Relaxed structures from a DFT study of one H2 molecule in amorphous Si3N4

They can include metastable forms, forms that only their symmetry keeps from distorting, and reference structures, such as a clean host or a free molecule. Many lattices were held, and may come from another functional. Learned potentials proposed many of the starting structures, and made any amorphous part.

A cell of the film with one added H2 (2 H, 64 N and 48 Si atoms), relaxed in r2SCAN+rVV10:
114
Lattice="10.575 -0.0639 0.2611 -0.0641 10.5987 0.2634 0.2628 0.2641 11.0132" pbc="T T T"
N 5.796 4.849 0.329
N 2.046 1.333 0.423
Si 6.712 3.359 0.372
Si 6.741 6.386 0.393
Si 9.263 5.008 0.46
H 9.271 8.346 0.489
N 1.369 6.857 0.717
Si 4.167 4.896 0.935
N 8.306 3.706 0.992
H 8.966 8.029 1.097
Si 2.785 7.727 1.171
Si 5.816 0.804 1.539
N 4.04 6.525 1.692
Si 2.892 2.005 1.82
N 6.431 2.364 1.785
N 7.319 10.521 1.833
N 10.273 10.382 1.902
N 3.537 3.648 1.971
N 9.545 5.703 2.016
N 6.873 6.545 2.107
N 4.951 8.864 2.098
N 4.157 0.776 2.226
Si 0.453 6.515 2.19
N 2.3 9.059 2.239
Si 8.818 0.061 2.503
Si 7.97 2.887 2.504
Si 5.357 7.234 2.629
Si 0.725 9.534 2.736
Si 3.725 9.744 2.934
N 1.613 2.521 3.014
Si 8.104 5.694 3.003
N 9.108 1.697 3.115
Si 2.429 4.087 3.207
N 1.498 5.611 3.239
N 10.581 7.926 3.212
Si 0.202 1.763 3.678
N 7.604 4.127 3.666
N 8.392 9.467 3.974
N 0.575 10.64 4.135
N 5.374 7.15 4.333
N 8.355 6.676 4.362
Si 9.343 8.066 4.354
N 3.754 9.318 4.568
N 3.125 4.543 4.731
Si 1.91 5.748 4.954
Si 6.806 3.868 5.21
Si 6.89 6.885 5.228
N 6.253 0.203 5.331
Si 4.082 7.774 5.33
N 5.298 2.978 5.479
Si 7.624 9.865 5.487
N 10.478 2.305 5.565
N 0.659 4.999 5.814
N 10.162 8.432 5.838
Si 4.654 9.993 5.837
N 8.987 0.143 5.95
N 6.461 5.389 5.932
N 2.653 7.007 5.888
Si 3.809 3.69 6.046
Si 10.585 10.127 5.987
N 7.309 8.268 6.183
N 4.022 0.702 6.291
Si 5.559 1.5 6.33
N 7.778 2.885 6.262
Si 0.843 3.376 6.347
Si 9.051 1.782 6.36
N 2.42 2.706 6.551
N 1.051 0.202 6.841
N 4.743 8.514 6.752
Si 2.604 1.062 7.12
Si 9.694 7.763 7.345
N 4.311 4.564 7.538
Si 5.864 5.295 7.538
Si 10.391 5.423 7.489
N 8.844 6.241 7.524
N 0.485 6.984 7.596
Si 2.117 7.303 7.593
Si 6.252 8.345 7.604
N 5.997 1.797 7.973
Si 7.389 2.812 8.019
N 8.78 1.529 8.114
N 10.535 3.796 8.127
N 7.065 4.428 8.444
N 6.275 6.779 8.376
N 2.134 8.82 8.371
N 9.631 9.106 8.418
N 6.786 9.667 8.43
Si 0.642 9.736 8.492
Si 8.312 10.2 8.643
N 3.2 0.76 8.807
Si 7.788 5.947 8.815
N 2.462 6.137 8.752
Si 3.342 4.695 8.974
N 2.289 3.318 9.215
Si 0.628 3.556 9.444
Si 5.806 1.618 9.667
Si 2.7 9.772 9.673
Si 8.917 1.629 9.866
Si 3.165 2.065 9.979
N 7.383 2.463 10.074
N 1.039 10.199 10.122
N 8.619 10.557 10.332
N 4.693 2.6 10.406
N 0.432 4.999 10.412
Si 1.886 6.005 10.426
N 8.386 6.184 10.445
N 10.441 2.095 10.451
N 3.408 5.21 10.642
N 5.929 0.243 10.838
N 3.676 8.887 10.78
Si 0.772 0.856 11.016
N 6.667 8.368 11.025
Si 5.215 9.226 11.358
Si 7.479 9.923 11.357

A cell of the film with one added H2 (2 H, 64 N and 48 Si atoms), relaxed in r2SCAN+rVV10:
114
Lattice="10.575 -0.0639 0.2611 -0.0641 10.5987 0.2634 0.2628 0.2641 11.0132" pbc="T T T"
N 2.012 1.333 0.424
Si 6.695 3.386 0.388
N 5.778 4.874 0.35
Si 6.726 6.415 0.416
Si 4.927 8.985 0.359
Si 9.243 5.036 0.464
N 1.35 6.88 0.714
Si 4.137 4.924 0.933
N 8.294 3.726 0.996
Si 2.764 7.75 1.173
Si 5.781 0.846 1.557
N 4.016 6.552 1.7
Si 2.842 2.022 1.816
N 6.407 2.406 1.812
N 7.283 10.56 1.849
N 3.447 3.671 1.929
N 10.229 10.374 1.889
N 9.521 5.743 2.009
N 6.858 6.572 2.128
N 4.923 8.889 2.11
N 4.122 0.807 2.235
Si 0.428 6.545 2.183
N 2.275 9.083 2.241
Si 8.789 0.074 2.509
Si 7.972 2.91 2.514
Si 5.336 7.26 2.642
Si 0.696 9.553 2.732
Si 3.695 9.77 2.943
N 1.569 2.534 3.017
Si 8.099 5.722 3.016
N 9.092 1.706 3.117
H 5.43 4.503 3.138
Si 2.37 4.102 3.197
N 1.459 5.633 3.24
N 10.554 7.949 3.21
H 5.012 4.903 3.606
Si 0.169 1.776 3.69
N 7.663 4.14 3.696
N 8.358 9.485 3.979
N 0.547 10.657 4.132
N 5.36 7.202 4.35
N 8.338 6.702 4.378
Si 9.321 8.092 4.354
N 3.722 9.35 4.579
N 3.078 4.545 4.728
Si 1.878 5.766 4.954
Si 6.808 3.888 5.221
Si 6.874 6.913 5.241
N 6.233 0.226 5.344
Si 4.057 7.807 5.34
N 5.287 3.003 5.488
Si 7.604 9.889 5.497
N 10.455 2.322 5.578
N 0.63 5.02 5.821
N 10.138 8.455 5.836
Si 4.631 10.023 5.844
N 8.969 0.167 5.948
N 6.446 5.411 5.935
N 2.632 7.024 5.885
Si 3.784 3.705 6.046
Si 10.563 10.145 5.988
N 7.294 8.293 6.205
N 4.002 0.733 6.296
Si 5.541 1.525 6.342
N 7.762 2.903 6.286
Si 9.032 1.797 6.381
Si 0.818 3.398 6.355
N 2.395 2.727 6.562
N 1.032 0.216 6.842
N 4.719 8.544 6.761
Si 2.581 1.082 7.125
Si 9.655 7.787 7.34
N 4.288 4.585 7.534
Si 5.842 5.314 7.542
Si 10.364 5.446 7.497
N 8.814 6.259 7.535
N 0.452 7.016 7.587
Si 2.086 7.32 7.587
Si 6.224 8.37 7.617
N 5.973 1.82 7.987
Si 7.366 2.831 8.038
N 8.752 1.534 8.133
N 10.51 3.817 8.136
N 6.246 6.8 8.382
N 2.115 8.834 8.371
N 9.604 9.129 8.415
N 7.037 4.449 8.459
Si 0.619 9.746 8.491
N 6.759 9.686 8.454
N 2.41 6.138 8.732
Si 8.287 10.209 8.672
N 3.18 0.779 8.811
Si 7.759 5.972 8.828
Si 3.316 4.717 8.968
N 2.267 3.34 9.231
Si 0.603 3.575 9.452
Si 5.775 1.643 9.679
Si 2.678 9.79 9.672
Si 8.893 1.64 9.883
Si 3.137 2.08 9.987
N 7.358 2.48 10.091
N 1.018 10.214 10.115
N 4.661 2.62 10.421
N 0.411 5.02 10.419
Si 1.863 6.031 10.418
N 8.608 10.561 10.363
N 10.417 2.111 10.459
N 8.365 6.219 10.458
N 3.406 5.269 10.619
N 3.657 8.909 10.781
N 5.898 0.271 10.852
Si 0.739 0.859 11.012
N 6.653 8.398 11.05
Si 7.437 9.967 11.373

A cell of the film with one added H2 (2 H, 64 N and 48 Si atoms), relaxed in r2SCAN+rVV10:
114
Lattice="10.575 -0.0639 0.2611 -0.0641 10.5987 0.2634 0.2628 0.2641 11.0132" pbc="T T T"
N 5.82 4.825 0.329
N 2.057 1.308 0.425
Si 6.737 3.339 0.372
Si 6.761 6.367 0.398
Si 9.277 4.995 0.456
N 1.394 6.827 0.727
Si 4.189 4.868 0.935
N 8.331 3.685 0.989
Si 2.805 7.72 1.14
Si 5.83 0.796 1.542
N 4.077 6.509 1.662
Si 2.905 1.983 1.819
N 6.451 2.351 1.787
N 7.326 10.505 1.843
N 10.268 10.331 1.886
N 3.54 3.631 1.977
N 9.544 5.71 1.998
N 6.892 6.526 2.11
N 4.958 8.846 2.096
N 4.178 0.768 2.226
Si 0.461 6.477 2.191
N 2.317 9.078 2.197
Si 8.83 0.032 2.505
Si 7.994 2.868 2.504
Si 5.388 7.222 2.627
Si 0.737 9.511 2.722
Si 3.74 9.741 2.93
N 1.631 2.475 3.018
Si 8.122 5.68 3.005
N 0.05 7.959 2.965
N 9.128 1.67 3.112
Si 2.418 4.047 3.213
N 1.432 5.515 3.257
H 3.17 6.93 3.508
Si 0.215 1.731 3.684
N 7.632 4.107 3.669
H 2.794 7.539 3.732
N 8.411 9.436 3.974
N 0.585 10.609 4.129
N 5.406 7.147 4.335
N 8.379 6.654 4.368
Si 9.372 8.04 4.357
N 3.766 9.319 4.57
N 3.133 4.528 4.728
Si 1.905 5.713 4.978
Si 6.829 3.849 5.213
Si 6.912 6.869 5.232
N 6.275 0.183 5.333
Si 4.08 7.752 5.321
N 5.317 2.963 5.478
Si 7.644 9.84 5.488
N 10.493 2.278 5.57
N 0.665 4.969 5.843
N 10.187 8.402 5.842
Si 4.673 9.976 5.839
N 9.008 0.118 5.943
N 6.478 5.37 5.933
N 2.666 6.967 5.936
Si 3.824 3.672 6.045
Si 10.604 10.099 5.987
N 7.335 8.247 6.194
N 4.044 0.688 6.292
Si 5.58 1.483 6.329
N 7.798 2.862 6.269
Si 9.066 1.752 6.366
Si 0.851 3.346 6.363
N 2.435 2.686 6.55
N 4.76 8.495 6.743
N 1.072 0.178 6.839
Si 2.624 1.042 7.117
Si 9.706 7.737 7.349
N 4.324 4.541 7.539
Si 5.877 5.273 7.539
Si 10.398 5.396 7.513
N 8.852 6.216 7.525
N 0.489 6.958 7.624
Si 2.125 7.27 7.613
Si 6.261 8.325 7.604
N 6.013 1.779 7.974
Si 7.406 2.79 8.027
N 8.792 1.491 8.12
N 10.536 3.763 8.144
N 6.284 6.759 8.378
N 2.152 8.796 8.369
N 9.647 9.088 8.412
N 6.798 9.642 8.441
N 7.077 4.407 8.45
Si 0.659 9.71 8.492
Si 8.326 10.167 8.656
N 3.225 0.74 8.804
Si 7.797 5.929 8.817
N 2.469 6.106 8.77
Si 3.354 4.667 8.976
N 2.3 3.29 9.216
Si 0.64 3.527 9.456
Si 5.816 1.6 9.665
Si 2.721 9.754 9.661
Si 8.935 1.596 9.871
Si 3.177 2.04 9.981
N 7.401 2.436 10.075
N 1.065 10.178 10.117
N 8.649 10.518 10.349
N 4.704 2.577 10.41
N 0.448 4.97 10.424
Si 1.905 5.968 10.439
N 8.405 6.176 10.445
N 10.455 2.064 10.459
N 3.427 5.173 10.645
N 5.942 0.226 10.84
N 3.706 8.863 10.757
Si 0.785 0.822 11.015
N 6.696 8.354 11.038
Si 5.236 9.205 11.356
Si 7.483 9.92 11.362

A cell of the film with one added H2 (2 H, 64 N and 48 Si atoms), relaxed in r2SCAN+rVV10:
114
Lattice="10.6199 -0.1581 -0.1058 -0.1581 10.6905 -0.1411 -0.1058 -0.1411 10.4792" pbc="T T T"
N 7.166 5.93 -0.07
Si 0.372 1.456 0.157
N 4.099 1.623 0.246
Si 9.95 3.576 0.163
N 8.562 9.394 0.233
N 9.398 1.925 0.296
Si 8.843 5.761 0.319
N 3.467 9.454 0.334
N 5.401 4.231 0.357
N 2.196 6.559 0.396
Si 6.981 10.074 0.37
Si 4.614 8.101 0.634
N 9.871 6.994 0.824
N 6.996 0.96 1.126
Si 4.469 3.083 1.141
Si 3.366 0.325 1.175
Si 5.982 5.635 1.191
N 6.053 8.896 1.226
N 8.96 4.404 1.341
Si 0.938 7.308 1.355
N 1.638 1.105 1.498
N 2.978 3.945 1.546
Si 9.394 8.498 1.457
N 4.593 6.637 1.605
N 0.483 9.07 1.72
Si 3.047 5.727 2.021
Si 1.911 2.853 2.388
N 5.344 2.459 2.522
Si 0.582 10.614 2.514
N 9.874 0.443 2.738
Si 6.838 1.518 2.717
N 6.744 5.298 2.693
N 3.802 0.187 2.83
N 0.343 3.337 2.81
N 1.538 6.428 2.784
N 8.295 8.111 2.801
Si 8.233 4.394 2.876
Si 6.7 8.819 2.912
N 8.088 2.637 3.168
Si 9.713 1.973 3.343
N 6.612 10.532 3.461
Si 4.259 1.709 3.569
N 3.979 5.3 3.738
N 2.859 2.604 3.83
N 9.395 5.34 3.944
Si 5.602 5.832 3.868
Si 2.965 9.934 3.988
Si 9.091 7.184 4.141
N 5.772 7.708 4.053
N 2.855 8.222 4.147
N 1.361 10.52 4.088
Si 0.135 4.294 4.319
Si 1.442 7.295 4.328
N -0.049 8.217 4.422
Si 3.221 4.069 4.695
N 10.105 2.692 4.937
N 5.189 1.536 4.955
Si 4.312 8.182 5.03
Si 5.91 0.019 5.077
N 1.649 4.614 5.124
N 4.299 9.863 5.114
Si 0.193 9.794 5.156
N 6.367 5.552 5.37
N 9.719 0.069 5.544
N 8.177 7.615 5.543
Si 6.514 7.188 5.888
H 2.702 1.292 6.119
N 1.402 6.936 6.072
Si 10.196 1.647 6.223
N 4.045 3.668 6.174
H 3.169 0.734 6.276
Si 5.168 2.362 6.402
N 4.826 7.472 6.447
N 6.656 10.48 6.382
N 6.73 2.957 6.467
Si 8.509 -0.07 6.725
Si 6.718 4.639 6.701
Si 1.649 5.393 6.666
N 0.824 9.578 6.78
Si 8.537 7.733 7.238
N 8.347 4.549 7.319
N 8.881 1.514 7.378
N 0.922 1.746 7.405
Si 0.896 7.969 7.354
N 0.555 4.473 7.631
Si 7.928 2.859 7.657
N 9.984 6.924 7.739
N 6.93 7.295 7.667
N 8.783 9.347 7.659
Si 3.947 4.322 7.784
N 5.024 1.415 7.908
N 2.892 5.625 7.883
Si 9.778 5.198 8.007
Si 6.007 0.011 8.056
Si 1.128 0.171 8.088
N 5.586 4.734 8.1
Si 5.308 7.746 8.089
N 4.881 9.412 8.44
Si 1.291 3.12 8.461
N 3.032 3.093 8.618
N 2.066 8.101 8.613
N 2.673 0.187 8.816
Si 3.691 1.573 9.012
Si 3.2 9.351 9.064
Si 8.925 9.929 9.216
N 7.34 0.075 9.341
N 7.299 2.914 9.303
Si 2.773 6.657 9.293
N 0.057 0.037 9.502
N 4.435 7.186 9.507
Si 6.38 4.364 9.565
N 9.626 4.784 9.618
N 0.727 2.883 10.065
Si 7.681 1.594 10.308

A cell of the film with one added H2 (2 H, 64 N and 48 Si atoms), relaxed in r2SCAN+rVV10:
114
Lattice="10.6199 -0.1581 -0.1058 -0.1581 10.6905 -0.1411 -0.1058 -0.1411 10.4792" pbc="T T T"
N 7.159 5.934 -0.069
Si 0.379 1.481 0.142
Si 9.945 3.589 0.149
N 8.573 9.397 0.243
N 4.099 1.619 0.251
N 9.406 1.933 0.305
Si 8.83 5.761 0.339
N 3.463 9.454 0.327
N 5.407 4.223 0.361
N 2.178 6.578 0.387
Si 6.989 10.074 0.37
Si 4.613 8.102 0.635
N 9.841 6.961 0.939
N 6.999 0.96 1.127
Si 4.468 3.08 1.146
Si 3.364 0.321 1.177
Si 5.976 5.634 1.191
N 6.051 8.9 1.229
N 8.934 4.383 1.329
Si 0.928 7.296 1.379
N 1.635 1.112 1.491
N 2.977 3.947 1.543
Si 9.382 8.502 1.492
N 4.586 6.636 1.606
N 0.477 9.067 1.738
Si 3.052 5.722 2.033
Si 1.905 2.857 2.384
N 5.337 2.454 2.532
Si 0.581 10.622 2.515
N 9.87 0.442 2.741
Si 6.83 1.516 2.718
N 6.738 5.302 2.695
N 3.795 0.182 2.834
N 0.336 3.343 2.798
N 1.544 6.417 2.791
N 8.278 8.136 2.825
Si 8.223 4.39 2.873
Si 6.682 8.831 2.924
N 8.077 2.635 3.172
Si 9.705 1.975 3.335
N 6.743 -0.148 3.614
Si 4.244 1.705 3.574
N 3.975 5.293 3.741
N 2.847 2.602 3.826
N 9.387 5.338 3.938
Si 5.595 5.834 3.87
Si 2.96 9.94 4.001
Si 9.083 7.183 4.14
N 5.758 7.714 4.06
N 2.857 8.226 4.136
N 1.359 10.529 4.095
Si 0.13 4.293 4.312
Si 1.449 7.294 4.323
N -0.049 8.207 4.428
Si 3.212 4.061 4.698
N 10.099 2.692 4.925
N 5.137 1.526 4.979
Si 4.301 8.185 5.044
Si 5.888 0.023 5.097
N 1.642 4.603 5.121
N 4.274 9.868 5.147
Si 0.191 9.791 5.152
N 6.362 5.55 5.372
N 9.722 0.065 5.541
N 8.166 7.62 5.536
Si 6.509 7.186 5.891
N 1.443 6.929 6.054
Si 10.219 1.645 6.206
N 4.034 3.665 6.182
Si 5.159 2.363 6.413
N 6.662 10.493 6.388
N 6.727 2.948 6.463
N 4.828 7.474 6.457
Si 8.52 -0.067 6.73
Si 6.717 4.632 6.699
Si 1.653 5.384 6.66
N 0.833 9.575 6.769
Si 8.543 7.73 7.222
N 0.985 1.745 7.347
N 8.347 4.54 7.315
Si 0.928 7.964 7.321
N 8.909 1.521 7.372
Si 7.934 2.852 7.649
N 0.553 4.464 7.62
N 9.997 6.899 7.664
N 6.939 7.288 7.668
N 8.794 9.341 7.661
Si 3.948 4.321 7.791
N 5.023 1.412 7.913
N 2.886 5.615 7.889
Si 9.779 5.192 7.993
Si 6.019 0.014 8.064
Si 1.152 0.182 8.06
N 5.589 4.728 8.101
Si 5.32 7.743 8.098
Si 1.305 3.118 8.441
N 4.907 9.41 8.456
N 3.041 3.095 8.633
N 2.119 8.099 8.561
N 2.689 0.184 8.8
Si 3.697 1.572 9.018
Si 3.22 9.353 9.051
Si 8.947 9.928 9.219
N 7.359 0.08 9.343
N 7.308 2.912 9.299
Si 2.778 6.66 9.29
N 0.057 0.104 9.462
N 4.444 7.179 9.514
H 10.351 7.944 9.522
Si 6.384 4.36 9.566
N 9.631 4.82 9.621
H 0.173 8.667 9.829
N 0.722 2.903 10.041
Si 7.692 1.595 10.312

A cell of the film with one added H2 (2 H, 64 N and 48 Si atoms), relaxed in r2SCAN+rVV10:
114
Lattice="10.6199 -0.1581 -0.1058 -0.1581 10.6905 -0.1411 -0.1058 -0.1411 10.4792" pbc="T T T"
N 7.126 5.94 -0.057
Si 9.859 3.61 0.135
Si 0.366 1.512 0.152
N 4.156 1.553 0.233
N 8.58 9.4 0.238
N 9.373 1.931 0.319
Si 8.807 5.798 0.332
N 3.467 9.43 0.324
N 5.4 4.199 0.363
N 2.181 6.53 0.402
Si 6.987 10.056 0.36
Si 4.615 8.078 0.638
N 9.864 7.004 0.845
N 6.989 0.936 1.126
Si 4.47 3.04 1.135
Si 3.407 0.283 1.204
Si 5.96 5.61 1.203
N 6.057 8.875 1.224
N 8.925 4.426 1.343
Si 0.933 7.298 1.366
N 2.97 3.897 1.541
Si 9.403 8.514 1.476
N 1.635 1.116 1.557
N 4.575 6.614 1.61
N 0.496 9.071 1.737
Si 3.032 5.696 2.02
Si 1.897 2.827 2.416
N 5.332 2.427 2.529
Si 0.588 10.62 2.535
Si 6.833 1.494 2.716
N 6.724 5.283 2.704
N 9.868 0.427 2.761
N 0.332 3.331 2.825
N 1.535 6.41 2.79
N 8.292 8.11 2.809
N 3.808 0.153 2.858
Si 8.216 4.385 2.884
Si 6.693 8.807 2.917
N 8.075 2.625 3.165
Si 9.703 1.964 3.348
N 6.593 10.518 3.469
Si 4.247 1.689 3.583
N 3.965 5.271 3.744
N 2.851 2.581 3.85
Si 5.583 5.819 3.875
N 9.382 5.328 3.95
Si 2.96 9.918 4.025
Si 9.086 7.172 4.142
N 5.762 7.699 4.063
N 1.364 10.513 4.117
N 2.857 8.205 4.161
Si 0.123 4.278 4.329
Si 1.445 7.276 4.332
N -0.048 8.195 4.421
Si 3.211 4.042 4.711
N 10.086 2.681 4.947
N 5.157 1.507 4.974
Si 5.897 -0.002 5.092
N 1.64 4.586 5.134
Si 4.308 8.168 5.055
Si 0.188 9.77 5.157
N 4.281 9.851 5.162
N 6.358 5.538 5.372
N 9.728 0.055 5.549
N 8.176 7.612 5.544
Si 6.519 7.171 5.89
N 1.413 6.912 6.072
Si 10.219 1.63 6.222
N 4.036 3.637 6.191
Si 5.177 2.346 6.405
N 6.675 10.463 6.377
N 6.736 2.942 6.455
N 4.836 7.454 6.465
Si 8.524 -0.078 6.731
Si 6.715 4.624 6.699
Si 1.642 5.37 6.669
N 0.812 9.54 6.771
Si 8.544 7.73 7.238
N 8.347 4.535 7.293
N 8.905 1.508 7.384
N 0.975 1.726 7.381
Si 0.899 7.941 7.351
Si 7.938 2.849 7.645
N 0.532 4.466 7.628
N 9.988 6.918 7.725
N 6.95 7.254 7.671
N 8.79 9.341 7.673
Si 3.942 4.286 7.801
N 5.066 1.392 7.899
N 2.878 5.58 7.899
Si 1.174 0.138 8.047
Si 9.757 5.202 8
Si 6.044 -0.016 8.057
N 5.582 4.715 8.103
Si 5.338 7.708 8.104
Si 1.275 3.125 8.455
N 4.957 9.371 8.479
N 2.783 0.079 8.635
N 3.033 3.045 8.64
N 2.068 8.062 8.609
Si 3.731 1.51 8.973
Si 3.25 9.28 9.035
Si 8.96 9.94 9.224
N 7.364 0.075 9.34
N 7.306 2.91 9.298
Si 2.759 6.622 9.301
N 0.092 0.069 9.495
N 4.418 7.171 9.507
Si 6.376 4.355 9.57
N 9.55 4.833 9.608
H 1.97 1.13 9.875
N 0.613 2.987 10.047
H 2.035 1.823 10.154
Si 7.671 1.582 10.31

A cell of the film with one added H2 (2 H, 64 N and 48 Si atoms), relaxed in r2SCAN+rVV10:
114
Lattice="10.3632 -0.0408 -0.1365 -0.0434 10.8633 -0.0032 -0.1375 -0.0039 10.6154" pbc="T T T"
Si 5.658 2.183 0.175
N 7.393 10.545 0.196
N 2.224 7.418 0.348
N 10.063 4.344 0.404
N 7.258 5.48 0.385
N 4.602 6.339 0.398
Si 1.378 8.932 0.373
N 4.681 3.587 0.484
Si 2.923 3.812 0.467
N 1.816 2.388 0.618
N 2.545 10.169 0.775
Si 5.608 5.072 0.939
Si 9.014 7.856 0.896
N 9.13 1.798 0.968
N 10.269 9.013 1.103
Si 0.204 2.861 1.194
Si 8.747 5.053 1.274
Si 2.271 0.883 1.427
Si 3.219 6.576 1.455
N 6.322 1.767 1.805
N 2.519 4.998 1.765
N 7.546 8.197 1.787
Si 7.256 9.899 1.808
N 9.518 6.525 1.939
Si 7.944 2.221 2.234
N 0.954 0.482 2.424
N 3.6 1.399 2.366
N 8.097 3.923 2.372
N 5.623 10.129 2.559
N 5.557 5.204 2.7
Si 0.002 9.916 2.704
Si 5.22 0.927 2.803
N 0.627 3.128 2.918
N 3.742 7.377 2.885
N 8.643 10.248 2.879
Si 1.705 4.503 3.216
Si 6.988 4.603 3.437
Si 7.513 7.581 3.431
Si 4.697 8.871 3.36
Si -0.068 7.098 3.558
N 0.871 8.621 3.644
Si 0.792 1.604 3.698
Si 4.929 6.429 3.764
N 8.103 1.717 3.92
Si 3.42 2.165 3.926
N 5.914 7.853 3.992
N 3.05 3.86 4.131
N 0.876 5.745 4.139
N 7.636 5.996 4.068
Si 8.698 0.21 4.364
N 4.933 1.528 4.387
N 8.99 7.85 4.507
N 3.585 9.482 4.515
N -0.028 0.522 4.757
N 2.116 1.583 4.831
N 6.652 3.654 4.752
Si 2.042 8.693 4.897
Si 7.75 2.529 5.394
N 4.537 5.795 5.53
Si 3.413 4.316 5.724
Si 8.152 6.406 5.669
Si 1.257 0.567 5.876
Si 0.998 5.843 5.917
N 2.145 7.248 5.911
N 8.181 10.39 5.858
Si 5.205 1.768 6.045
Si 5.874 4.564 5.994
Si 8.837 8.816 6.034
N 9.69 5.734 6.243
Si 3.815 9.922 6.207
N 1.967 9.877 6.259
N 4.678 3.399 6.407
N 6.81 1.589 6.496
N 9.051 2.955 6.465
N 7.561 7.815 6.54
N 7.231 5.236 6.647
N 2.05 4.657 6.712
N 4.318 0.568 6.844
Si 3.634 7.109 6.798
N 4.668 8.507 6.801
Si 8.735 4.55 7.128
N 10.057 8.756 7.189
Si 7.606 0.3 7.335
N 0.646 0.807 7.422
Si 6.283 8.328 7.52
Si 9.87 1.988 7.731
Si 1.069 9.984 7.975
N 6.618 9.95 8.138
Si 1.99 3.714 8.286
Si 3.61 1.022 8.364
N 3.052 2.513 8.432
N 3.402 6.924 8.501
N 8.727 0.958 8.557
N 0.293 3.405 8.583
H 5.403 4.623 8.687
Si 10.006 7.836 8.682
N 2.676 10.453 8.669
H 5.905 4.083 8.841
N 8.548 4.988 8.761
N 6.174 7.08 8.766
N 0.487 6.347 8.906
Si 10.145 4.766 9.363
N 0.704 9.083 9.41
Si 7.533 6.213 9.459
Si 2.073 6.405 9.495
Si 4.711 7.318 9.633
N 2.243 4.713 9.712
Si 5.977 10.215 9.72
N 6.824 2.342 9.819
N 8.69 7.503 9.837
N 4.695 0.673 9.926
N 4.778 8.997 10.064
Si 3.506 10.141 10.103
Si 8.036 1.263 10.166

A cell of the film with one added H2 (2 H, 64 N and 48 Si atoms), relaxed in r2SCAN+rVV10:
114
Lattice="10.3632 -0.0408 -0.1365 -0.0434 10.8633 -0.0032 -0.1375 -0.0039 10.6154" pbc="T T T"
Si 5.664 2.202 0.157
N 7.393 10.553 0.192
N 10.066 4.35 0.413
N 7.259 5.483 0.386
N 4.604 6.347 0.407
N 2.22 7.405 0.358
Si 1.389 8.922 0.37
N 4.69 3.61 0.455
Si 2.929 3.825 0.48
N 1.838 2.414 0.655
N 2.559 10.162 0.781
Si 5.613 5.08 0.94
Si 9.016 7.86 0.892
N 9.126 1.811 0.968
N 10.273 9.021 1.088
Si 0.207 2.869 1.208
Si 8.747 5.057 1.278
Si 2.281 0.883 1.433
Si 3.224 6.579 1.466
N 6.317 1.782 1.798
N 2.529 5.002 1.78
N 7.547 8.2 1.785
Si 7.258 9.904 1.804
N 9.514 6.532 1.942
Si 7.94 2.23 2.229
N 0.957 0.486 2.421
N 3.606 1.399 2.373
N 8.098 3.931 2.38
N 5.63 10.139 2.564
N 5.556 5.207 2.702
Si 0.005 9.918 2.696
Si 5.227 0.939 2.805
N 0.623 3.132 2.932
N 3.744 7.384 2.892
N 8.648 10.25 2.871
Si 1.707 4.503 3.227
Si 6.984 4.606 3.442
Si 7.516 7.583 3.431
Si 4.702 8.879 3.362
Si -0.068 7.1 3.561
N 0.873 8.621 3.636
Si 0.791 1.603 3.7
Si 4.931 6.434 3.769
N 8.095 1.716 3.916
Si 3.418 2.163 3.932
N 5.917 7.859 3.993
N 3.049 3.857 4.146
N 0.872 5.746 4.144
N 7.628 5.999 4.078
Si 8.694 0.208 4.357
N 4.933 1.538 4.393
N 8.992 7.85 4.506
N 3.586 9.486 4.517
N -0.032 0.52 4.753
N 2.114 1.576 4.832
N 6.647 3.656 4.758
Si 2.044 8.689 4.892
Si 7.744 2.526 5.391
N 4.535 5.795 5.533
Si 3.412 4.316 5.739
Si 8.146 6.4 5.678
N 8.173 10.384 5.849
Si 1.251 0.56 5.874
Si 0.992 5.841 5.922
N 2.14 7.245 5.912
Si 5.872 4.566 6.001
Si 8.832 8.813 6.032
Si 5.201 1.772 6.051
N 9.683 5.727 6.246
Si 3.814 9.921 6.209
N 1.966 9.87 6.258
N 4.681 3.407 6.44
N 6.805 1.581 6.487
N 9.047 2.951 6.462
N 7.557 7.81 6.541
N 2.044 4.655 6.72
N 7.224 5.232 6.663
N 4.315 0.568 6.844
Si 3.627 7.106 6.803
N 4.663 8.502 6.804
Si 8.728 4.541 7.134
N 10.051 8.75 7.188
Si 7.592 0.291 7.324
N 0.634 0.791 7.416
Si 6.276 8.315 7.519
Si 9.857 1.975 7.725
Si 1.074 9.965 7.967
N 6.613 9.937 8.134
Si 1.98 3.707 8.295
Si 3.609 1.018 8.366
N 3.034 2.5 8.437
N 8.697 0.956 8.538
N 3.396 6.921 8.506
N 0.285 3.385 8.594
Si 10.009 7.818 8.674
N 2.677 10.447 8.669
N 8.549 4.981 8.766
N 6.164 7.048 8.76
N 0.484 6.329 8.902
Si 10.144 4.753 9.368
N 0.738 9.035 9.393
Si 7.537 6.208 9.459
Si 2.067 6.401 9.5
Si 4.708 7.312 9.634
N 2.232 4.709 9.72
Si 5.979 10.215 9.716
N 6.829 2.368 9.808
N 8.69 7.502 9.832
N 4.7 0.675 9.918
H 0.691 0.898 10.001
H 0.19 0.363 10.138
N 4.784 8.994 10.058
Si 3.512 10.139 10.102
Si 8.027 1.279 10.157
